Relaxed point defects in Cu2PAgSe4 (I-4)

Each is one defect in a periodic cell, named by the atoms that it adds and removes. Nearby atoms may have rearranged, and its site needn't be the most stable one. Unless it was free, the lattice is the bulk crystal's, which may come from another functional.

One Se vacancy (Ag6Cu12P6Se23, charge -2), loosely relaxed in r2SCAN:
47
Lattice="2.7889 -8.3666 -5.6357 2.7889 8.3666 -5.6357 8.3666 -2.7889 5.6357" pbc="T T T"
Cu 5.475 -2.841 -8.5
Cu 5.479 2.584 -8.453
Ag 8.229 -0.05 -8.397
Se 4.189 -4.142 -6.97
Se 6.7 -1.48 -6.961
Se 4.24 1.196 -6.994
P 5.569 -5.609 -5.808
Cu 8.259 -2.875 -5.712
Cu 2.808 -8.338 -5.587
Cu 2.774 -2.897 -5.579
Cu 2.88 2.636 -5.633
P 5.596 5.569 -5.601
P 5.574 -0.048 -5.529
Se 4.201 -6.804 -4.355
Se 6.953 -4.386 -4.367
Se 9.444 -1.04 -4.437
Se 12.509 -4.269 -4.297
Se 4.183 -1.422 -4.33
Se 4.142 4.295 -4.344
Ag 10.791 -2.676 -3.002
Cu 8.392 -5.535 -2.843
Cu 2.908 -0.093 -2.834
Ag 5.612 -2.936 -2.686
Cu 8.703 -0.121 -2.463
Ag 5.422 3.126 -2.525
Se 7.077 -6.919 -1.392
Se 6.98 -1.204 -1.357
Se 4.25 1.194 -1.395
Se 9.767 -4.351 -1.291
Se 3.923 -4.344 -1.282
Se 1.606 -1.379 -1.257
Se 7.253 4.293 -1.287
Se 9.554 -9.716 -1.214
Se 9.763 1.479 -1.191
Cu 5.968 -5.068 -0.431
P 8.516 -2.732 -0.161
P 8.303 -8.271 0.013
P 8.382 2.802 0.044
Cu 5.583 -0.013 0.068
Se 7.094 -3.872 1.264
Se 6.989 1.541 1.309
Se 9.736 -7.165 1.37
Se 9.876 -1.598 1.356
Se 4.192 -1.524 1.365
Ag 8.384 -5.473 2.782
Cu 5.67 -2.688 2.778
Ag 8.365 -0.13 2.785

One Ag vacancy (Ag5Cu12P6Se24, charge -1), relaxed in r2SCAN:
47
Lattice="2.7889 -8.3666 -5.6357 2.7889 8.3666 -5.6357 8.3666 -2.7889 5.6357" pbc="T T T"
Cu 5.624 -2.898 -8.544
Cu 5.57 2.768 -8.458
Ag 8.335 -0.051 -8.44
Se 4.328 -4.189 -6.961
Se 6.765 -1.429 -6.925
Se 4.351 1.377 -6.935
P 5.617 -5.571 -5.692
Cu 8.445 -2.855 -5.725
Cu 2.824 -8.337 -5.63
Cu 2.82 -2.755 -5.623
P 5.623 0.037 -5.596
P 11.134 0.001 -5.636
P 5.578 5.59 -5.602
Cu 8.31 2.753 -5.543
Cu 2.898 2.891 -5.549
Se 4.21 -6.795 -4.362
Se 12.601 -4.358 -4.351
Se 9.716 -1.248 -4.361
Se 6.991 -4.329 -4.341
Se 4.18 -1.202 -4.328
Se 6.809 1.357 -4.196
Se 4.418 4.258 -4.202
Cu 8.314 0.061 -2.896
Cu 8.348 -5.591 -2.82
Ag 5.55 -2.801 -2.816
Ag 11.142 -2.828 -2.837
Ag 11.112 2.76 -2.837
Cu 8.235 5.536 -2.772
Cu 2.851 0.057 -2.734
Se 4.114 1.606 -1.444
Se 7.04 3.955 -1.449
Se 9.524 -9.797 -1.298
Se 7.1 -6.966 -1.281
Se 3.994 -4.181 -1.288
Se 9.564 -4.189 -1.284
Se 1.569 -1.396 -1.32
Se 7.148 -1.379 -1.32
Se 9.61 1.348 -1.268
Cu 5.547 0.121 -0.071
P 8.361 -2.761 0.012
P 8.368 2.809 -0.047
Se 9.779 -7.137 1.289
Se 6.934 -3.988 1.314
Se 9.815 -1.56 1.302
Se 4.234 -1.492 1.253
Se 6.992 1.572 1.299
Ag 8.339 -0.072 2.808

One Cu vacancy (Ag6Cu11P6Se24, charge -1), relaxed in r2SCAN:
47
Lattice="2.7889 -8.3666 -5.6357 2.7889 8.3666 -5.6357 8.3666 -2.7889 5.6357" pbc="T T T"
Cu 5.513 -2.783 -8.51
Se 4.36 -4.19 -6.966
Se 6.776 -1.395 -6.979
Se 4.341 1.384 -6.985
Cu 8.412 -2.725 -5.661
P 5.592 0.018 -5.667
P 5.603 -5.536 -5.6
Cu 2.827 -2.778 -5.627
Cu 2.821 2.801 -5.618
Se 4.188 -6.753 -4.43
Se 12.565 -4.356 -4.448
Se 7.055 -4.277 -4.355
Se 4.194 -1.211 -4.346
Se 9.762 -1.202 -4.34
Se 6.991 1.232 -4.334
Se 4.199 4.349 -4.341
Ag 5.513 -8.357 -2.903
Cu 2.806 -5.581 -2.86
Ag 11.161 -2.868 -2.889
Cu 8.353 -5.579 -2.816
Ag 5.547 -2.825 -2.83
Cu 2.783 -0.043 -2.791
Cu 8.345 -0.023 -2.818
Ag 5.537 2.751 -2.812
Cu 8.363 5.59 -2.789
Ag 11.172 2.76 -2.733
Se 7.076 -6.952 -1.328
Se 4.04 -4.244 -1.29
Se 9.585 -4.185 -1.292
Se 7.128 -1.423 -1.292
Se 4.001 1.39 -1.269
Se 9.549 1.355 -1.277
Se 7.131 4.149 -1.313
Se 9.534 -9.766 -1.2
Se 1.605 -1.422 -1.235
P 8.35 -8.327 -0.038
Cu 5.612 -5.551 0.018
P 2.822 -2.8 -0.034
P 8.375 -2.787 0.022
Cu 5.582 0.006 0.036
P 8.353 2.776 0.039
Se 9.764 -7.097 1.3
Se 6.992 -4.024 1.344
Se 4.213 -1.575 1.311
Se 9.795 -1.558 1.327
Se 6.951 1.52 1.329
Ag 8.309 -0.088 2.866

One P vacancy (Ag6Cu12P5Se24, charge -5), loosely relaxed in r2SCAN:
47
Lattice="2.7889 -8.3666 -5.6357 2.7889 8.3666 -5.6357 8.3666 -2.7889 5.6357" pbc="T T T"
Cu 5.548 0.015 -11.092
Cu 5.791 -2.79 -8.361
Ag 8.236 -0.171 -8.438
Cu 5.36 2.851 -8.436
Se 4.385 -4.21 -6.959
Se 4.363 1.412 -6.938
Se 6.763 -1.384 -6.825
Cu 8.292 -2.816 -5.853
Cu 2.886 2.751 -5.773
P 5.564 -5.601 -5.615
P 11.134 -0.001 -5.62
P 5.598 5.567 -5.618
Cu 2.881 -2.633 -5.549
Cu 8.378 2.704 -5.49
Se 4.207 -1.168 -4.361
Se 9.688 -1.244 -4.424
Se 6.974 1.23 -4.392
Se 4.207 4.325 -4.37
Se 6.984 -4.341 -4.326
Se 4.125 -6.772 -4.192
Se 12.597 -4.383 -4.153
Ag 5.429 -2.764 -2.854
Cu 8.35 0.122 -2.913
Ag 5.617 2.678 -2.88
Cu 8.356 -5.577 -2.818
Ag 11.18 -2.627 -2.814
Cu 2.789 -0.159 -2.825
Ag 11.17 2.754 -2.817
Se 7.143 -7.026 -1.359
Se 7.152 -1.355 -1.43
Se 3.994 1.345 -1.358
Se 9.607 -9.81 -1.269
Se 3.973 -4.218 -1.256
Se 9.58 -4.133 -1.322
Se 7.13 4.171 -1.305
Se 1.497 -1.371 -1.208
Se 9.621 1.365 -1.245
Cu 5.635 0.028 -0.084
P 8.383 -2.72 -0.02
P 8.427 2.831 0.01
Se 9.836 -7.009 1.174
Se 6.958 -4.046 1.26
Se 4.262 -1.494 1.282
Se 9.83 -1.549 1.31
Se 6.98 1.57 1.275
Cu 5.585 -2.805 2.796
Ag 8.357 -0.043 2.803

One P vacancy (Ag6Cu12P5Se24, charge -4, atomic moments summing to 0.8 μB), relaxed in r2SCAN:
47
Lattice="2.7889 -8.3666 -5.6357 2.7889 8.3666 -5.6357 8.3666 -2.7889 5.6357" pbc="T T T"
Cu 5.548 0.03 -11.124
Cu 5.744 -2.8 -8.384
Ag 8.264 -0.146 -8.435
Cu 5.417 2.834 -8.446
Se 4.357 -4.21 -6.943
Se 6.775 -1.408 -6.875
Se 4.351 1.45 -6.928
Cu 8.296 -2.782 -5.762
Cu 2.87 2.781 -5.71
P 5.571 -5.587 -5.623
P 11.133 0.006 -5.631
P 5.59 5.574 -5.618
Cu 2.862 -2.637 -5.524
Cu 8.444 2.712 -5.483
Se 9.703 -1.258 -4.377
Se 4.213 -1.133 -4.412
Se 7.013 1.222 -4.44
Se 6.961 -4.317 -4.307
Se 4.221 4.308 -4.32
Se 4.147 -6.776 -4.217
Se 12.586 -4.392 -4.208
Ag 5.367 -2.738 -2.857
Cu 8.342 0.108 -2.92
Ag 5.648 2.628 -2.888
Cu 8.369 -5.559 -2.833
Ag 11.232 -2.651 -2.815
Cu 2.795 -0.18 -2.833
Ag 11.154 2.757 -2.819
Cu 8.355 5.557 -2.828
Se 7.157 -7.014 -1.363
Se 7.141 -1.368 -1.429
Se 3.986 1.347 -1.357
Se 9.589 -9.8 -1.274
Se 9.59 -4.133 -1.325
Se 9.609 1.359 -1.255
Se 7.103 4.17 -1.294
Se 3.979 -4.213 -1.224
Se 1.489 -1.383 -1.215
Cu 5.622 0.017 -0.082
P 8.387 -2.716 -0.037
P 8.402 2.813 0.001
Se 9.817 -7.037 1.198
Se 6.976 -4.013 1.269
Se 9.839 -1.552 1.31
Se 4.245 -1.506 1.285
Se 6.97 1.555 1.274
Ag 8.365 -0.054 2.795

One interstitial Se atom (Ag6Cu12P6Se25, charge -2), relaxed in r2SCAN:
49
Lattice="2.7889 -8.3666 -5.6357 2.7889 8.3666 -5.6357 8.3666 -2.7889 5.6357" pbc="T T T"
Cu 5.495 -2.687 -8.456
Cu 5.404 2.749 -8.506
Se 6.772 -1.327 -6.965
Se 4.169 1.37 -7.04
Se 4.333 -4.041 -6.858
Cu 2.851 -8.204 -5.672
P 5.474 0.043 -5.703
P 5.618 -5.448 -5.634
Cu 2.803 -2.685 -5.55
Cu 8.346 -2.678 -5.578
Cu 2.881 2.792 -5.481
Se 6.849 1.518 -4.683
Se 4.205 -6.685 -4.309
Se 7.063 -4.296 -4.283
Se 12.582 -4.182 -4.35
Se 4.381 -1.4 -4.315
Se 9.616 -1.028 -4.337
Se 4.141 4.449 -4.304
Cu 8.203 0.419 -3.081
Ag 5.54 -8.408 -2.926
Cu 8.511 -5.593 -2.882
Ag 10.871 -2.788 -2.935
Ag 5.516 2.79 -2.824
Cu 8.381 5.431 -2.838
Cu 3.276 -0.061 -2.688
Ag 11.419 2.679 -2.544
Ag 5.804 -3.128 -2.372
Se 6.456 -0.661 -1.926
Se 7.144 -6.975 -1.453
Se 9.549 -9.765 -1.343
Se 3.794 -4.192 -1.293
Se 1.696 -1.21 -1.27
Se 9.555 1.42 -1.27
Se 9.624 -4.274 -1.235
Se 7.085 4.216 -1.245
Se 4.202 1.443 -1.035
P 7.618 -3.41 -0.5
Cu 5.687 -5.472 -0.188
P 8.332 -8.313 -0.065
Se 8.095 -1.29 -0.01
P 8.402 2.872 0.03
P 2.785 -2.685 0.054
Cu 5.82 0.052 0.24
Se 9.765 -7.101 1.233
Se 4.324 -1.559 1.34
Se 6.991 -4.352 1.489
Se 7.259 1.569 1.474
Se 10.216 -1.6 1.559
Ag 8.688 -0.261 3.04

One interstitial Se atom (Ag6Cu12P6Se25, charge -1, atomic moments summing to 0.8 μB), loosely relaxed in r2SCAN:
49
Lattice="2.7889 -8.3666 -5.6357 2.7889 8.3666 -5.6357 8.3666 -2.7889 5.6357" pbc="T T T"
Cu 5.415 2.727 -8.51
Cu 5.485 -2.705 -8.433
Se 6.781 -1.344 -6.964
Se 4.197 1.349 -7.027
Se 4.319 -4.082 -6.873
Cu 2.839 -8.244 -5.656
P 5.512 0.034 -5.692
P 5.595 -5.467 -5.601
Cu 8.377 -2.679 -5.597
Cu 2.838 -2.726 -5.531
Cu 2.956 2.843 -5.511
Se 6.872 1.493 -4.634
Se 4.195 -6.729 -4.301
Se 7.071 -4.292 -4.311
Se 12.574 -4.202 -4.339
Se 4.399 -1.409 -4.271
Se 9.655 -1.042 -4.348
Se 4.167 4.497 -4.302
Cu 8.28 0.427 -3.054
Ag 5.553 -8.415 -2.896
Ag 10.894 -2.792 -2.933
Cu 8.504 -5.557 -2.844
Ag 5.512 2.809 -2.846
Cu 8.368 5.437 -2.837
Cu 3.195 -0.076 -2.732
Ag 11.378 2.702 -2.578
Ag 5.851 -3.147 -2.36
Se 6.529 -0.681 -1.926
Se 7.152 -6.975 -1.439
Se 9.538 -9.777 -1.321
Se 3.801 -4.183 -1.326
Se 1.675 -1.246 -1.27
Se 9.583 1.43 -1.265
Se 7.089 4.202 -1.257
Se 9.66 -4.251 -1.203
Se 4.136 1.47 -1.117
P 7.642 -3.431 -0.472
Cu 5.624 -5.484 -0.214
P 8.345 -8.309 -0.058
P 2.813 -2.675 0.05
P 8.404 2.87 0.024
Se 8.018 -1.28 0.085
Cu 5.737 0.126 0.172
Se 9.761 -7.106 1.26
Se 4.325 -1.539 1.331
Se 7.189 1.591 1.44
Se 6.93 -4.375 1.476
Se 10.249 -1.491 1.532
Ag 8.607 -0.242 2.991

One interstitial Ag atom (Ag7Cu12P6Se24, charge +1), loosely relaxed in r2SCAN:
49
Lattice="2.7889 -8.3666 -5.6357 2.7889 8.3666 -5.6357 8.3666 -2.7889 5.6357" pbc="T T T"
Ag 8.351 -0.077 -8.41
Cu 5.231 -2.629 -8.343
Se 4.38 1.318 -7.012
Se 4.288 -4.261 -6.904
Se 6.753 -1.434 -6.936
P 5.658 -5.554 -5.576
Cu 2.801 -2.748 -5.622
Cu 8.395 -2.704 -5.644
P 5.6 -0.001 -5.648
P 11.12 0.036 -5.601
Cu 3.415 2.633 -5.318
Se 12.531 -4.205 -4.445
Se 6.961 1.285 -4.371
Se 4.242 -6.801 -4.317
Se 7.072 -4.327 -4.313
Se 4.225 -1.252 -4.338
Se 9.684 -1.151 -4.295
Se 4.164 4.64 -4.345
Ag 5.298 2.76 -3.085
Cu 8.236 5.536 -2.962
Ag 11.047 -2.821 -2.874
Cu 2.797 -5.584 -2.824
Cu 8.389 -5.645 -2.81
Ag 5.583 -2.853 -2.832
Cu 2.938 0.004 -2.771
Cu 8.259 0.065 -2.81
Ag 11.179 2.744 -2.819
Se 6.892 4.243 -1.471
Se 1.605 -1.373 -1.383
Se 9.404 1.579 -1.38
Se 7.114 -6.974 -1.299
Se 4.021 -4.194 -1.297
Se 9.567 -4.206 -1.295
Se 7.128 -1.398 -1.322
Se 4.082 1.43 -1.261
Se 9.357 -9.906 -1.227
P 2.887 -2.686 -0.073
Cu 0.094 0.117 -0.092
P 8.189 2.988 -0.149
Cu 5.615 -5.518 0.005
P 8.354 -2.784 -0.037
Cu 5.705 0.098 0.006
Se 4.248 -1.428 1.221
Se 9.804 -7.139 1.301
Se 6.999 -4.006 1.312
Se 9.923 -1.637 1.254
Se 7.039 1.61 1.308
Ag 9.692 1.049 1.405
Ag 8.654 -0.766 3.315

One interstitial Cu atom (Ag6Cu13P6Se24, charge +1), relaxed in r2SCAN:
49
Lattice="2.7889 -8.3666 -5.6357 2.7889 8.3666 -5.6357 8.3666 -2.7889 5.6357" pbc="T T T"
Cu 5.532 -2.752 -8.389
Se 4.41 1.304 -7.006
Se 4.315 -4.172 -6.913
Se 6.829 -1.399 -6.94
P 5.582 -5.538 -5.617
Cu 2.796 -2.756 -5.597
Cu 8.387 -2.724 -5.65
P 5.618 -0.024 -5.64
Cu 3.225 2.499 -5.357
Se 12.563 -4.277 -4.43
Se 7.036 1.214 -4.359
Se 4.194 -6.78 -4.335
Se 6.983 -4.288 -4.344
Se 9.83 -1.267 -4.343
Se 4.194 -1.223 -4.326
Se 4.273 4.354 -4.216
Ag 5.57 -8.401 -2.873
Cu 8.369 -0.099 -2.879
Ag 11.087 2.731 -2.862
Cu 2.792 -5.57 -2.832
Cu 8.271 -5.577 -2.817
Ag 11.114 -2.908 -2.78
Ag 5.531 -2.819 -2.781
Cu 2.763 -0.038 -2.81
Ag 5.592 2.582 -2.766
Se 9.626 -9.686 -1.369
Se 7.017 4.287 -1.412
Se 7.097 -6.993 -1.305
Se 3.979 -4.21 -1.278
Se 9.538 -4.237 -1.274
Se 1.515 -1.436 -1.34
Se 7.135 -1.396 -1.315
Se 3.942 1.367 -1.272
Se 9.413 1.48 -1.347
Cu 0.054 0.106 -0.068
P 8.234 2.92 -0.095
P 8.386 -8.343 -0.025
Cu 5.611 -5.539 0.018
P 8.361 -2.78 -0.019
P 2.812 -2.747 -0.039
Cu 5.6 0.062 -0.014
Cu 10.204 1.589 0.943
Se 4.219 -1.524 1.248
Se 9.78 -7.129 1.307
Se 6.957 -3.976 1.304
Se 9.802 -1.556 1.315
Se 6.893 1.653 1.26
Ag 8.403 0.136 2.672
Cu 5.576 -2.722 2.813

One interstitial P atom (Ag6Cu12P7Se24, charge +3), relaxed in r2SCAN:
49
Lattice="2.7889 -8.3666 -5.6357 2.7889 8.3666 -5.6357 8.3666 -2.7889 5.6357" pbc="T T T"
Cu 5.451 -2.775 -8.433
Ag 8.334 -0.093 -8.428
Se 4.318 1.448 -6.951
Se 6.757 -1.424 -6.921
Se 4.259 -4.153 -6.782
Cu 8.452 -2.828 -5.722
P 5.524 0.026 -5.654
Cu 2.903 -8.24 -5.648
P 5.636 -5.592 -5.584
Cu 2.804 2.891 -5.576
Se 7.034 -4.309 -4.368
Se 12.619 -4.137 -4.357
Se 9.794 -1.256 -4.414
Se 6.974 1.228 -4.391
Se 4.235 -6.785 -4.276
Se 4.138 -1.2 -4.341
Se 4.35 4.405 -4.305
Cu 8.298 -0.127 -2.958
Ag 5.548 -2.8 -2.909
Cu 2.792 -5.561 -2.818
Cu 8.27 -5.595 -2.816
Ag 11.092 -2.763 -2.776
Cu 2.773 -0.02 -2.792
Ag 11.164 2.712 -2.818
Ag 5.67 2.731 -2.75
Se 9.521 1.295 -1.446
Se 9.591 -9.798 -1.317
Se 7.115 -7.001 -1.312
Se 9.503 -4.177 -1.326
Se 4.023 -4.148 -1.323
Se 1.533 -1.405 -1.321
Se 7.066 -1.393 -1.334
Se 3.989 1.404 -1.319
Se 7.238 4.127 -1.283
P 2.893 -2.684 -0.06
P 8.393 -8.338 -0.028
Cu 5.569 -5.573 -0.039
P 8.261 -2.818 -0.049
Cu 5.605 0.034 0.002
Cu 11.046 -5.458 0.053
P 8.49 2.71 0.068
Se 9.806 -7.138 1.277
Se 6.963 -4.074 1.277
Se 9.752 -1.626 1.286
Se 4.253 -1.514 1.325
Se 6.872 1.558 1.351
P 9.95 1.296 1.56
Cu 5.6 -2.844 2.783
Ag 8.326 -0.033 2.852

One interstitial P atom (Ag6Cu12P7Se24, charge +1), relaxed in r2SCAN:
49
Lattice="2.7889 -8.3666 -5.6357 2.7889 8.3666 -5.6357 8.3666 -2.7889 5.6357" pbc="T T T"
Cu 5.801 -2.795 -8.367
Cu 5.637 2.721 -8.386
Se 4.365 -4.177 -7.018
Se 4.448 1.24 -6.957
Se 6.958 -1.408 -6.81
Cu 2.875 -8.228 -5.705
P 5.564 -5.534 -5.659
Cu 3.049 2.671 -5.653
P 5.691 -0.043 -5.592
Cu 8.377 2.77 -5.579
P 5.574 5.48 -5.6
Cu 8.377 -2.73 -5.377
Se 4.192 -1.255 -4.378
Se 9.118 -6.852 -4.277
Se 4.228 -6.782 -4.339
Se 12.925 -4.283 -4.314
Se 6.846 -4.198 -4.24
Se 9.879 -1.221 -4.204
Se 7.085 1.209 -4.242
Se 4.296 4.199 -4.246
Ag 5.566 -8.416 -2.89
Ag 11.22 -2.998 -2.871
Cu 2.697 -0.108 -2.912
Cu 8.023 -5.451 -2.659
Cu 8.425 5.524 -2.75
Ag 5.5 -2.578 -2.616
Cu 8.562 0.223 -2.584
Ag 5.657 2.658 -2.636
Se 10.306 1.387 -1.502
Se 9.664 -9.695 -1.4
Se 3.877 1.344 -1.354
Se 4.037 -4.232 -1.271
Se 9.55 -4.199 -1.309
Se 1.603 -1.391 -1.252
Se 7.219 -1.278 -1.264
Se 7.066 -7.07 -1.215
Se 6.99 4.41 -1.189
P 7.435 2.315 -0.471
Cu 11.178 -5.575 -0.067
P 8.422 -8.413 0.001
P 8.389 -2.736 -0.011
Cu 5.311 -0.148 -0.04
P 9.375 2.132 0.453
Se 9.933 -7.248 1.229
Se 6.979 -3.985 1.272
Se 4.173 -1.697 1.345
Se 9.795 -1.521 1.284
Ag 8.777 -5.35 2.448
Ag 8.309 0.286 2.484

One interstitial P atom (Ag6Cu12P7Se24, charge +2, atomic moments summing to 0.8 μB), loosely relaxed in r2SCAN:
49
Lattice="2.7889 -8.3666 -5.6357 2.7889 8.3666 -5.6357 8.3666 -2.7889 5.6357" pbc="T T T"
Ag 8.339 -0.122 -8.452
Cu 5.383 -2.755 -8.437
Se 6.754 -1.451 -6.929
Se 4.335 1.438 -6.944
Se 4.268 -4.174 -6.749
Cu 8.462 -2.875 -5.752
Cu 8.322 2.764 -5.656
Cu 2.907 -8.252 -5.647
P 5.626 -5.573 -5.561
P 5.531 0.011 -5.644
Cu 2.792 2.88 -5.621
Se 9.766 -1.259 -4.436
Se 6.94 1.223 -4.354
Se 4.236 -6.803 -4.267
Se 7.028 -4.294 -4.348
Se 12.617 -4.085 -4.332
Se 4.118 -1.176 -4.331
Se 4.346 4.432 -4.349
Ag 5.534 -2.776 -2.914
Cu 8.311 -0.108 -2.942
Cu 2.795 -5.569 -2.822
Cu 8.247 -5.588 -2.788
Ag 11.066 -2.714 -2.758
Cu 2.766 0.047 -2.783
Cu 8.379 5.483 -2.798
Ag 5.653 2.829 -2.741
Se 9.6 1.291 -1.519
Se 9.607 -9.783 -1.332
Se 7.094 -7.018 -1.308
Se 4.041 -4.164 -1.341
Se 9.517 -4.194 -1.33
Se 1.575 -1.389 -1.318
Se 7.086 -1.408 -1.34
Se 3.999 1.444 -1.309
Se 7.284 4.076 -1.236
P 2.921 -2.7 -0.058
P 8.387 -8.351 -0.031
P 8.263 -2.845 -0.046
Cu 5.582 0.021 -0.031
Cu 11.059 -5.471 0.06
P 8.61 2.591 0.152
Se 9.802 -7.151 1.278
Se 6.931 -4.088 1.274
Se 9.709 -1.631 1.278
Se 4.287 -1.538 1.322
Se 6.815 1.566 1.33
P 9.936 1.308 1.513
Ag 8.42 -5.586 2.782
Ag 8.286 0.035 2.816

Se in place of one Ag atom (Ag5Cu12P6Se25, charge +1), loosely relaxed in r2SCAN:
48
Lattice="2.7889 -8.3666 -5.6357 2.7889 8.3666 -5.6357 8.3666 -2.7889 5.6357" pbc="T T T"
Cu 5.622 -2.951 -8.558
Ag 8.271 -0.032 -8.497
Cu 5.473 2.872 -8.465
Se 4.268 -4.172 -6.997
Se 6.733 -1.447 -7.009
Se 4.329 1.391 -7.01
P 5.603 0.045 -5.726
P 11.101 0.013 -5.667
Cu 2.92 2.904 -5.651
P 5.443 -5.456 -5.57
Cu 8.264 -2.658 -5.58
Se 7.038 1.265 -4.482
Se 12.659 -4.378 -4.362
Se 4.21 -1.169 -4.383
Se 4.385 4.32 -4.357
Se 4.089 -6.756 -4.317
Se 6.969 -4.31 -4.323
Se 9.779 -1.263 -4.322
Cu 8.347 -0.012 -2.914
Cu 8.224 5.451 -2.877
Cu 8.308 -5.595 -2.82
Ag 11.18 -2.904 -2.846
Ag 5.587 -2.709 -2.841
Cu 2.906 0.123 -2.842
Se 5.718 2.379 -2.167
Se 7.067 -6.992 -1.352
Se 3.984 -4.102 -1.387
Se 1.579 -1.301 -1.404
Se 9.445 -9.898 -1.297
Se 9.549 -4.183 -1.313
Se 7.185 -1.37 -1.315
Se 9.596 1.362 -1.33
Se 7.058 4.165 -1.226
Se 3.943 1.277 -0.989
Cu 5.564 -5.462 -0.077
P 2.77 -2.721 -0.076
Cu 0.034 0.045 -0.055
Cu 11.168 -5.485 -0.034
P 8.412 -2.741 -0.004
P 8.474 2.713 0.068
Cu 5.814 -0.093 0.205
Se 9.734 -7.101 1.222
Se 6.978 -3.993 1.262
Se 4.177 -1.536 1.288
Se 9.841 -1.473 1.255
Se 7.048 1.568 1.42
Ag 8.349 -5.558 2.815
Ag 8.314 -0.23 2.902

Se in place of one Cu atom (Ag6Cu11P6Se25, charge +1), loosely relaxed in r2SCAN:
48
Lattice="2.7889 -8.3666 -5.6357 2.7889 8.3666 -5.6357 8.3666 -2.7889 5.6357" pbc="T T T"
Cu 5.572 -2.809 -8.562
Cu 5.28 2.916 -8.269
Se 4.371 -4.153 -7.02
Se 6.79 -1.414 -7.003
Se 4.272 1.25 -6.978
P 5.779 -5.413 -5.795
Cu 2.83 -2.751 -5.65
Cu 8.434 -2.686 -5.684
P 5.608 -0.025 -5.651
Se 2.88 -7.688 -5.639
Cu 8.377 2.76 -5.57
P 5.674 5.448 -5.572
P 10.997 0.158 -5.539
Se 12.484 -4.492 -4.458
Se 7.112 -4.25 -4.377
Se 4.188 4.252 -4.356
Se 4.295 -6.357 -4.278
Se 4.243 -1.294 -4.337
Se 9.781 -1.244 -4.285
Se 6.996 1.172 -4.309
Ag 5.357 -8.344 -3.023
Ag 11.135 -3.014 -2.893
Cu 8.293 -5.608 -2.817
Ag 5.592 -2.884 -2.801
Cu 2.812 -0.146 -2.821
Cu 8.328 -0.086 -2.783
Ag 5.594 2.74 -2.8
Ag 11.189 2.814 -2.627
Se 9.485 -9.414 -1.372
Se 6.977 -6.973 -1.354
Se 4.072 -4.301 -1.261
Se 9.54 -4.258 -1.296
Se 7.117 -1.473 -1.261
Se 4.002 1.335 -1.325
Se 9.54 1.309 -1.301
Se 7.149 4.161 -1.313
Se 1.734 -1.493 -1.167
P 8.353 -2.849 0.029
Cu 5.529 -0.1 0.036
Cu 11.168 -0.059 -0.03
P 8.285 2.674 -0.006
Se 9.74 -7.028 1.313
Se 9.837 -1.676 1.298
Se 6.847 1.472 1.28
Se 6.982 -4.065 1.378
Se 4.201 -1.603 1.398
Ag 8.521 0.038 2.594
Cu 5.655 -2.77 2.912

Se in place of one P atom (Ag6Cu12P5Se25, charge +1, atomic moments summing to 1.6 μB), loosely relaxed in r2SCAN:
48
Lattice="2.7889 -8.3666 -5.6357 2.7889 8.3666 -5.6357 8.3666 -2.7889 5.6357" pbc="T T T"
Cu 5.578 0.056 -11.206
Cu 5.597 -2.859 -8.493
Se 6.954 -1.548 -7.097
Se 4.184 1.513 -7.09
Se 4.32 -4.182 -6.956
Cu 8.428 -2.801 -5.691
Se 5.594 0.002 -5.652
P 5.572 -5.518 -5.625
Cu 2.81 2.845 -5.65
Se 9.712 -1.228 -4.365
Se 4.174 -6.756 -4.321
Se 12.587 -4.353 -4.316
Se 7.019 -4.308 -4.34
Se 4.216 4.297 -4.331
Se 7.166 1.407 -4.217
Se 3.977 -1.427 -4.112
Ag 5.588 -8.379 -2.928
Cu 2.709 -5.547 -2.875
Ag 11.106 -2.823 -2.887
Cu 8.36 -5.573 -2.828
Cu 8.376 0.016 -2.804
Ag 5.542 2.721 -2.777
Ag 11.133 2.76 -2.824
Ag 5.571 -2.893 -2.743
Cu 2.682 -0.045 -2.745
Se 9.563 -9.771 -1.289
Se 7.111 -6.977 -1.344
Se 3.97 -4.258 -1.262
Se 9.582 -4.186 -1.305
Se 7.154 -1.401 -1.317
Se 3.944 1.391 -1.276
Se 9.593 1.392 -1.266
Se 7.163 4.16 -1.322
Se 1.499 -1.442 -1.224
P 8.333 -8.355 -0.034
Cu 11.14 -5.554 0.029
Cu 5.678 -5.511 0.032
P 2.819 -2.791 0.015
P 8.409 -2.755 -0.004
Cu 5.615 0.073 -0.014
P 8.378 2.804 0.01
Se 9.728 -7.11 1.251
Se 7.022 -3.975 1.312
Se 4.258 -1.549 1.254
Se 9.835 -1.526 1.294
Se 6.975 1.563 1.312
Cu 5.578 -2.784 2.806
Ag 8.355 -0.052 2.8

Se in place of one P atom (Ag6Cu12P5Se25, charge +2, atomic moments summing to 0.8 μB), relaxed in r2SCAN:
48
Lattice="2.7889 -8.3666 -5.6357 2.7889 8.3666 -5.6357 8.3666 -2.7889 5.6357" pbc="T T T"
Cu 5.578 0.074 -11.195
Cu 5.591 -2.838 -8.483
Se 6.908 -1.519 -7.072
Se 4.209 1.545 -7.09
Se 4.311 -4.179 -6.958
Cu 8.434 -2.773 -5.712
Se 5.569 0.024 -5.65
P 5.574 -5.512 -5.642
Se 7.028 -4.294 -4.361
Se 9.712 -1.242 -4.354
Se 4.191 -6.753 -4.325
Se 12.588 -4.353 -4.327
Se 4.201 4.308 -4.328
Se 7.172 1.385 -4.223
Se 3.993 -1.488 -4.087
Ag 5.579 -8.387 -2.923
Cu 2.734 -5.527 -2.884
Ag 11.14 -2.824 -2.87
Cu 8.344 -5.564 -2.843
Cu 2.713 -0.062 -2.756
Cu 8.367 0.003 -2.797
Ag 5.54 2.716 -2.813
Ag 11.143 2.761 -2.809
Ag 5.597 -2.931 -2.726
Se 9.566 -9.774 -1.295
Se 7.104 -6.98 -1.346
Se 3.962 -4.25 -1.251
Se 9.593 -4.204 -1.317
Se 7.163 -1.419 -1.3
Se 3.954 1.394 -1.281
Se 9.569 1.41 -1.268
Se 7.135 4.162 -1.345
Se 1.494 -1.42 -1.22
P 8.327 -8.367 -0.046
Cu 11.124 -5.552 0.047
Cu 5.677 -5.515 0.036
P 2.807 -2.768 0.018
P 8.427 -2.775 -0.001
Cu 5.616 0.074 -0.009
Cu 11.158 0.067 -0.015
P 8.361 2.817 0.01
Se 9.711 -7.123 1.253
Se 7.024 -3.983 1.314
Se 4.26 -1.548 1.256
Se 9.858 -1.542 1.296
Se 6.97 1.559 1.315
Cu 5.579 -2.789 2.803
Ag 8.368 -0.064 2.79
